Relaxed structures from a DFT study of these cases:
- atomic O on the Rh(110) surface; 1.6 O atoms/nm²
- subsurface interstitial O under the Rh(110) surface; 1.6 O atoms/nm²
- inward diffusion of O at the Rh(110) surface; 1.6 O atoms/nm²
- outward diffusion of O at the Rh(110) surface; 1.6 O atoms/nm²
- the transition state for diffusion of O into the Rh(110) surface; 1.6 O atoms/nm²

They can include metastable forms, forms that only their symmetry keeps from distorting, and reference structures, such as a clean host or a free molecule. Many lattices were held, and may come from another functional. Learned potentials proposed many of the starting structures, and made any amorphous part.

A slab (1 O and 48 Rh atoms), relaxed in rev-vdW-DF2 with the first 12 atoms held:
49
Lattice="8.0755 0 0 -2.6918 7.6136 0 0 0 22.9" pbc="T T F"
Rh 5.832 0.634 5.5
Rh 1.346 1.903 5.5
Rh 4.935 3.172 5.5
Rh 0.449 4.441 5.5
Rh 4.038 5.71 5.5
Rh -0.449 6.979 5.5
Rh 0 0 6.846
Rh 3.589 1.269 6.846
Rh -0.897 2.538 6.846
Rh 2.692 3.807 6.846
Rh -1.794 5.076 6.846
Rh 1.794 6.345 6.846
Rh 5.831 0.633 8.136
Rh 1.348 1.905 8.136
Rh 4.933 3.172 8.138
Rh 0.448 4.441 8.138
Rh 4.038 5.71 8.138
Rh -0.447 6.98 8.138
Rh 3.589 1.269 9.534
Rh 7.175 2.539 9.529
Rh 2.692 3.808 9.537
Rh -1.795 5.076 9.537
Rh 1.794 6.343 9.537
Rh -2.689 7.613 9.529
Rh 5.835 0.635 10.802
Rh 1.343 1.902 10.802
Rh 4.935 3.174 10.816
Rh 0.448 4.442 10.817
Rh 4.038 5.709 10.817
Rh -0.449 6.978 10.816
Rh 8.072 0.006 12.186
Rh 3.589 1.269 12.174
Rh -0.894 2.531 12.186
Rh 2.694 3.812 12.177
Rh -1.795 5.076 12.177
Rh 1.792 6.339 12.177
Rh 5.81 0.625 13.521
Rh 1.369 1.913 13.521
Rh 4.944 3.166 13.57
Rh 0.447 4.43 13.574
Rh 4.039 5.72 13.574
Rh -0.458 6.985 13.57
Rh 3.589 1.269 14.762
Rh -0.912 2.579 14.835
Rh 2.694 3.808 14.765
Rh -1.795 5.075 14.77
Rh 1.792 6.343 14.764
Rh -2.676 7.571 14.835
O 7.625 1.267 16.101

A slab (1 O and 48 Rh atoms), relaxed in rev-vdW-DF2 with the first 12 atoms held:
49
Lattice="8.0755 0 0 -2.6918 7.6136 0 0 0 22.9" pbc="T T F"
Rh 5.832 0.634 5.5
Rh 1.346 1.903 5.5
Rh 4.935 3.172 5.5
Rh 0.449 4.441 5.5
Rh 4.038 5.71 5.5
Rh -0.449 6.979 5.5
Rh 0 0 6.846
Rh 3.589 1.269 6.846
Rh -0.897 2.538 6.846
Rh 2.692 3.807 6.846
Rh -1.794 5.076 6.846
Rh 1.794 6.345 6.846
Rh 5.837 0.636 8.147
Rh 1.345 1.906 8.136
Rh 4.949 3.173 8.144
Rh 0.448 4.438 8.14
Rh 4.041 5.717 8.129
Rh -0.449 6.981 8.136
Rh 0.014 0.006 9.539
Rh 3.588 1.277 9.537
Rh -0.896 2.539 9.545
Rh 2.707 3.793 9.506
Rh -1.789 5.08 9.538
Rh 1.773 6.352 9.527
Rh 3.925 5.677 10.729
Rh 5.825 0.639 10.838
Rh 1.361 1.922 10.817
Rh 4.935 3.169 10.843
Rh 0.48 4.434 10.821
Rh -0.432 6.986 10.813
Rh 0.051 0.164 12.199
Rh 3.615 1.274 12.209
Rh 7.17 2.537 12.203
Rh 2.714 3.807 12.223
Rh -1.634 4.991 12.202
Rh 1.781 6.357 12.227
O 4.767 5.962 12.473
Rh 1.37 1.925 13.537
Rh 0.494 4.426 13.562
Rh -0.466 6.991 13.569
Rh 5.824 0.628 13.669
Rh 4.924 3.172 13.67
Rh 3.929 5.663 14.249
Rh 0.036 0.038 14.834
Rh 3.545 1.252 14.806
Rh -0.842 2.553 14.802
Rh -1.73 5.074 14.831
Rh 2.576 3.713 14.936
Rh 1.645 6.339 14.897

A slab (1 O and 48 Rh atoms), relaxed in rev-vdW-DF2 with the first 12 atoms held:
49
Lattice="8.0755 0 0 -2.6918 7.6136 0 0 0 22.9" pbc="T T F"
Rh 5.832 0.634 5.5
Rh 1.346 1.903 5.5
Rh 4.935 3.172 5.5
Rh 0.449 4.441 5.5
Rh 4.038 5.71 5.5
Rh -0.449 6.979 5.5
Rh 0 0 6.846
Rh 3.589 1.269 6.846
Rh -0.897 2.538 6.846
Rh 2.692 3.807 6.846
Rh -1.794 5.076 6.846
Rh 1.794 6.345 6.846
Rh 5.832 0.638 8.146
Rh 1.342 1.902 8.134
Rh 4.938 3.175 8.142
Rh 0.45 4.442 8.137
Rh 4.032 5.713 8.132
Rh -0.446 6.984 8.134
Rh 0.003 0.005 9.535
Rh 3.584 1.27 9.54
Rh -0.898 2.541 9.542
Rh 2.682 3.808 9.517
Rh -1.787 5.085 9.517
Rh 1.79 6.348 9.537
Rh 5.831 0.638 10.841
Rh 1.351 1.895 10.809
Rh 4.938 3.151 10.789
Rh 0.463 4.437 10.825
Rh 4.03 5.74 10.783
Rh -0.457 6.959 10.817
Rh 8.048 0.004 12.195
Rh 3.598 1.235 12.2
Rh -0.87 2.512 12.204
Rh 2.67 3.797 12.177
Rh -1.784 5.078 12.172
Rh 1.814 6.364 12.198
O 4.677 3.887 12.828
Rh 1.373 1.866 13.501
Rh 0.446 4.437 13.514
Rh -0.446 6.95 13.494
Rh 5.836 0.635 13.635
Rh 4.031 5.734 13.704
Rh 4.994 2.997 14.522
Rh 1.738 6.296 14.792
Rh -2.61 7.613 14.791
Rh 3.414 1.143 14.881
Rh -0.678 2.559 14.875
Rh 2.564 3.743 14.857
Rh -1.669 5.101 14.865

A slab (1 O and 48 Rh atoms), relaxed in rev-vdW-DF2 with the first 12 atoms held:
49
Lattice="8.0755 0 0 -2.6918 7.6136 0 0 0 22.9" pbc="T T F"
Rh 5.832 0.634 5.5
Rh 1.346 1.903 5.5
Rh 4.935 3.172 5.5
Rh 0.449 4.441 5.5
Rh 4.038 5.71 5.5
Rh -0.449 6.979 5.5
Rh 0 0 6.846
Rh 3.589 1.269 6.846
Rh -0.897 2.538 6.846
Rh 2.692 3.807 6.846
Rh -1.794 5.076 6.846
Rh 1.794 6.345 6.846
Rh 5.852 0.643 8.131
Rh 1.33 1.906 8.142
Rh 4.949 3.186 8.145
Rh 0.434 4.428 8.145
Rh 4.054 5.708 8.142
Rh -0.469 6.971 8.131
Rh 3.56 1.354 9.448
Rh 1.824 6.26 9.449
Rh 0 0 9.547
Rh -0.891 2.553 9.556
Rh 2.692 3.807 9.572
Rh 6.275 5.06 9.556
O 4.037 0.003 10.924
Rh 5.962 0.687 10.867
Rh 1.335 1.911 10.862
Rh 4.938 3.184 10.864
Rh 0.445 4.429 10.864
Rh 4.049 5.702 10.862
Rh -0.578 6.926 10.868
Rh 0 0 12.265
Rh -0.889 2.552 12.26
Rh 2.692 3.807 12.252
Rh 6.272 5.062 12.26
Rh 3.555 1.358 12.391
Rh 1.829 6.257 12.388
Rh 5.838 0.638 13.681
Rh 1.327 1.909 13.663
Rh 4.95 3.188 13.653
Rh 0.434 4.426 13.652
Rh 4.056 5.705 13.662
Rh -0.454 6.977 13.681
Rh 0 0 14.851
Rh 3.583 1.275 14.911
Rh -0.897 2.54 14.862
Rh 2.692 3.808 14.852
Rh 6.28 5.074 14.862
Rh 1.8 6.339 14.909

A slab (1 O and 48 Rh atoms), relaxed in rev-vdW-DF2 with the first 12 atoms held:
49
Lattice="8.0755 0 0 -2.6918 7.6136 0 0 0 22.9" pbc="T T F"
Rh 5.832 0.634 5.5
Rh 1.346 1.903 5.5
Rh 4.935 3.172 5.5
Rh 0.449 4.441 5.5
Rh 4.038 5.71 5.5
Rh -0.449 6.979 5.5
Rh 0 0 6.846
Rh 3.589 1.269 6.846
Rh -0.897 2.538 6.846
Rh 2.692 3.807 6.846
Rh -1.794 5.076 6.846
Rh 1.794 6.345 6.846
Rh 5.831 0.634 8.139
Rh 1.346 1.904 8.137
Rh 4.935 3.172 8.138
Rh 0.448 4.441 8.137
Rh 4.039 5.71 8.139
Rh -0.448 6.979 8.138
Rh 0 0.001 9.53
Rh 3.59 1.268 9.538
Rh 7.177 2.536 9.534
Rh 2.693 3.808 9.534
Rh -1.795 5.077 9.538
Rh 1.794 6.344 9.529
Rh 5.83 0.629 10.821
Rh 1.353 1.912 10.813
Rh 4.935 3.172 10.812
Rh 0.442 4.433 10.812
Rh 4.041 5.716 10.821
Rh -0.449 6.979 10.815
Rh 0.011 0.008 12.154
Rh 3.611 1.271 12.185
Rh 7.155 2.522 12.177
Rh 2.715 3.823 12.177
Rh 6.258 5.073 12.185
Rh 1.784 6.337 12.153
Rh 1.333 1.896 13.521
Rh 0.463 4.447 13.52
Rh -0.449 6.979 13.548
Rh 5.823 0.652 13.613
Rh 4.935 3.172 13.6
Rh 4.048 5.693 13.613
Rh 0.094 0.036 14.791
Rh 3.521 1.284 14.774
Rh -0.857 2.59 14.764
Rh 2.652 3.754 14.763
Rh -1.726 5.059 14.774
Rh 1.699 6.307 14.792
O 3.588 6.978 15.252

A slab (1 O and 48 Rh atoms), relaxed in rev-vdW-DF2 with the first 12 atoms held:
49
Lattice="8.0755 0 0 -2.6918 7.6136 0 0 0 22.9" pbc="T T F"
Rh 5.832 0.634 5.5
Rh 1.346 1.903 5.5
Rh 4.935 3.172 5.5
Rh 0.449 4.441 5.5
Rh 4.038 5.71 5.5
Rh -0.449 6.979 5.5
Rh 0 0 6.846
Rh 3.589 1.269 6.846
Rh -0.897 2.538 6.846
Rh 2.692 3.807 6.846
Rh -1.794 5.076 6.846
Rh 1.794 6.345 6.846
Rh 5.831 0.633 8.139
Rh 1.345 1.904 8.138
Rh 4.935 3.173 8.136
Rh 0.447 4.441 8.14
Rh 4.039 5.711 8.137
Rh -0.449 6.98 8.136
Rh 3.586 1.268 9.53
Rh 7.176 2.537 9.534
Rh 2.69 3.809 9.535
Rh 6.279 5.076 9.533
Rh 1.796 6.342 9.537
Rh 5.379 7.61 9.537
Rh 5.829 0.634 10.814
Rh 1.347 1.907 10.818
Rh 4.937 3.17 10.809
Rh 0.447 4.44 10.818
Rh 4.039 5.714 10.835
Rh -0.448 6.978 10.805
Rh 0.002 0.004 12.178
Rh 3.583 1.271 12.171
Rh 7.171 2.535 12.173
Rh 2.737 3.827 12.162
Rh 6.28 5.072 12.175
Rh 1.808 6.339 12.187
Rh 1.333 1.9 13.54
Rh 0.439 4.437 13.541
Rh -0.434 6.982 13.501
Rh 5.797 0.648 13.566
Rh 4.919 3.137 13.568
Rh 4.011 5.701 13.655
Rh 0.013 0.06 14.802
Rh 3.55 1.258 14.77
Rh -0.888 2.543 14.76
Rh 2.627 3.758 14.761
Rh -1.752 5.037 14.801
Rh 1.718 6.344 14.782
O 4.737 5.959 15.568

A slab (1 O and 48 Rh atoms), relaxed in rev-vdW-DF2 with the first 12 atoms held:
49
Lattice="8.0755 0 0 -2.6918 7.6136 0 0 0 22.9" pbc="T T F"
Rh 5.832 0.634 5.5
Rh 1.346 1.903 5.5
Rh 4.935 3.172 5.5
Rh 0.449 4.441 5.5
Rh 4.038 5.71 5.5
Rh -0.449 6.979 5.5
Rh 0 0 6.846
Rh 3.589 1.269 6.846
Rh -0.897 2.538 6.846
Rh 2.692 3.807 6.846
Rh -1.794 5.076 6.846
Rh 1.794 6.345 6.846
Rh 1.343 1.929 8.117
Rh 4.933 3.171 8.15
Rh 0.448 4.439 8.15
Rh -0.413 6.967 8.131
Rh 5.813 0.637 8.151
Rh 4.019 5.696 8.153
Rh 0.12 0.037 9.349
Rh 2.656 3.771 9.548
Rh 3.535 1.272 9.553
Rh 7.171 2.543 9.568
Rh 6.279 5.068 9.568
Rh 1.781 6.339 9.563
Rh 5.644 0.745 10.879
Rh 1.323 1.893 10.879
Rh 4.916 3.166 10.853
Rh 0.435 4.44 10.862
Rh 3.955 5.505 10.879
Rh -0.456 6.971 10.876
O 4.567 7.324 10.979
Rh 3.538 1.268 12.268
Rh -0.888 2.549 12.255
Rh 2.652 3.775 12.27
Rh -1.777 5.078 12.255
Rh 1.775 6.336 12.265
Rh 0.178 0.064 12.576
Rh 4.946 3.177 13.605
Rh 4.055 5.728 13.643
Rh 5.854 0.633 13.655
Rh 0.465 4.444 13.664
Rh -0.378 6.967 13.746
Rh 1.38 1.954 13.773
Rh 3.643 1.297 14.861
Rh 7.156 2.547 14.858
Rh 2.754 3.84 14.871
Rh 6.279 5.064 14.854
Rh 1.859 6.352 14.876
Rh -2.677 7.609 15.039

A slab (1 O and 48 Rh atoms), relaxed in rev-vdW-DF2 with the first 12 atoms held:
49
Lattice="8.0755 0 0 -2.6918 7.6136 0 0 0 22.9" pbc="T T F"
Rh 5.832 0.634 5.5
Rh 1.346 1.903 5.5
Rh 4.935 3.172 5.5
Rh 0.449 4.441 5.5
Rh 4.038 5.71 5.5
Rh -0.449 6.979 5.5
Rh 0 0 6.846
Rh 3.589 1.269 6.846
Rh -0.897 2.538 6.846
Rh 2.692 3.807 6.846
Rh -1.794 5.076 6.846
Rh 1.794 6.345 6.846
Rh 5.828 0.634 8.12
Rh 1.349 1.908 8.132
Rh 4.935 3.172 8.147
Rh 0.446 4.437 8.132
Rh 4.043 5.711 8.12
Rh -0.448 6.979 8.137
Rh 0.015 0.008 9.516
Rh 3.583 1.269 9.543
Rh -0.887 2.542 9.546
Rh 2.68 3.801 9.545
Rh -1.79 5.076 9.544
Rh 1.782 6.337 9.516
Rh 5.825 0.662 10.748
Rh 1.347 1.901 10.822
Rh 4.935 3.171 10.845
Rh 0.447 4.447 10.824
Rh 4.046 5.681 10.75
Rh -0.451 6.98 10.83
Rh 0.001 0.005 12.154
Rh 3.624 1.284 12.221
Rh 7.138 2.523 12.219
Rh 2.73 3.823 12.216
Rh 6.244 5.062 12.219
Rh 1.793 6.343 12.153
O 3.568 7.035 12.946
Rh 1.337 1.912 13.483
Rh 0.452 4.443 13.485
Rh -0.449 6.98 13.506
Rh 4.934 3.173 13.659
Rh 4.09 5.557 14.124
Rh 5.772 0.814 14.22
Rh 0.134 0.05 14.857
Rh 3.397 1.22 14.875
Rh -0.711 2.622 14.875
Rh 2.521 3.741 14.861
Rh -1.625 5.13 14.862
Rh 1.659 6.3 14.858
